Relaxed structures: Fm-3m Au(110) on Pna21 BiInO3(010)

4 cells of Au(110) on 1 of BiInO3(010), with [1-10] along [100]; the film is strained by +2.7% and +1.2% in the plane and −2.3% along its normal. The learned potential PET-MAD placed the film on the substrate, for up to three pairs of terminations. DFT then relaxed up to 6 Å on each side of the interface, with the rest of the substrate held and the rest of the film rigid, and the same atoms of each slab alone.

The interface (Au32Bi14In14O42), relaxed in r2SCAN+rVV10:
102
Lattice="5.9716 0 0 0 8.3225 0 0 0 43.2" pbc="T T F"
O 4.521 7.03 6.511
O 4.237 1.939 6.654
O 5.772 4.326 7.03
Bi 3.586 3.946 7.214
Bi 3.062 8.303 7.18
In 0.108 2.243 7.626
In 0.149 6.371 7.574
O 0.465 0.245 8.209
O 2.163 6.227 8.169
O 1.917 2.888 8.433
O 4.623 3.124 9.101
O 3.402 0.262 9.358
O 5.121 6.324 9.482
In 3.037 6.462 10.112
In 2.985 2.256 10.171
Bi 0.399 4.254 10.231
Bi 5.676 0.025 10.252
O 2.676 4.474 10.869
O 0.992 2.202 11.076
O 1.297 7.114 11.272
O 4.215 7.118 11.891
O 3.966 2.22 12.088
O 5.694 4.45 12.342
Bi 2.635 0.013 12.992
In 5.971 2.306 12.987
Bi 3.336 4.175 12.978
In 0.001 6.467 12.983
O 0.278 0.289 13.628
O 2.005 6.381 13.883
O 1.757 2.957 14.079
O 4.743 2.957 14.7
O 4.991 6.381 14.897
O 3.264 0.289 15.151
Bi 5.621 0.013 15.787
In 2.985 2.306 15.793
Bi 0.35 4.175 15.802
In 2.987 6.467 15.796
O 2.708 4.45 16.438
O 0.981 2.22 16.692
O 1.229 7.118 16.889
O 4.215 7.118 17.51
O 3.966 2.22 17.706
O 5.694 4.45 17.96
Bi 2.635 0.013 18.611
In 5.971 2.306 18.606
Bi 3.336 4.175 18.596
In 0.001 6.467 18.602
O 0.278 0.289 19.247
O 2.005 6.381 19.501
O 1.757 2.957 19.698
O 4.711 2.974 20.33
O 5.004 6.356 20.514
O 3.305 0.295 20.731
Bi 5.611 0.019 21.405
In 2.949 2.288 21.419
Bi 0.301 4.175 21.405
In 3 6.427 21.393
O 0.913 2.19 22.199
O 2.674 4.425 22.172
O 1.356 7.233 22.51
O 4.167 7.069 23.085
O 3.874 2.106 23.354
O 5.562 4.4 23.501
In 5.868 2.213 24.096
Bi 3.163 4.122 24.282
In 5.809 6.411 24.266
Bi 2.483 8.158 24.254
O 0.288 0.196 24.6
O 1.898 6.127 24.849
O 1.612 2.859 25.058
Au 4.888 1.924 26.884
Au 4.893 6.062 26.858
Au 1.948 1.881 26.954
Au 1.9 6.022 27.037
Au 0.383 3.955 28.207
Au 3.455 3.975 28.211
Au 3.429 8.148 28.163
Au 0.392 8.158 28.174
Au 1.933 1.85 29.688
Au 4.919 1.863 29.701
Au 1.923 6.017 29.706
Au 4.9 6.054 29.691
Au 0.429 3.944 31.077
Au 3.427 3.938 31.077
Au 0.431 8.103 31.073
Au 3.422 8.106 31.073
Au 1.926 1.871 32.533
Au 4.912 1.871 32.533
Au 1.926 6.032 32.533
Au 4.912 6.032 32.533
Au 0.434 3.951 33.896
Au 3.42 3.951 33.896
Au 0.434 8.112 33.896
Au 3.42 8.112 33.896
Au 1.927 1.868 35.484
Au 4.913 1.868 35.484
Au 1.927 6.029 35.484
Au 4.913 6.029 35.484
Au 0.435 3.949 36.664
Au 3.421 3.949 36.664
Au 0.435 8.11 36.664
Au 3.421 8.11 36.664

The strained slab of Fm-3m Au(110) alone (Au32), relaxed in r2SCAN+rVV10:
32
Lattice="5.9716 0 0 0 8.3225 0 0 0 23.04" pbc="T T F"
Au 1.945 1.889 6.67
Au 4.929 1.889 6.666
Au 1.937 6.046 6.672
Au 4.936 6.041 6.67
Au 3.436 8.121 7.842
Au 0.45 3.959 7.862
Au 3.434 3.966 7.858
Au 0.448 8.128 7.852
Au 1.935 1.863 9.433
Au 4.92 1.865 9.427
Au 1.935 6.027 9.435
Au 4.921 6.032 9.433
Au 0.439 3.942 10.779
Au 3.427 3.94 10.778
Au 0.439 8.104 10.777
Au 3.426 8.106 10.776
Au 1.929 1.859 12.251
Au 4.914 1.859 12.251
Au 1.929 6.02 12.251
Au 4.914 6.02 12.251
Au 0.437 3.939 13.615
Au 3.423 3.939 13.615
Au 0.437 8.1 13.615
Au 3.423 8.1 13.615
Au 1.93 1.855 15.202
Au 4.916 1.855 15.202
Au 1.93 6.017 15.202
Au 4.916 6.017 15.202
Au 0.438 3.937 16.382
Au 3.424 3.937 16.382
Au 0.438 8.098 16.382
Au 3.424 8.098 16.382
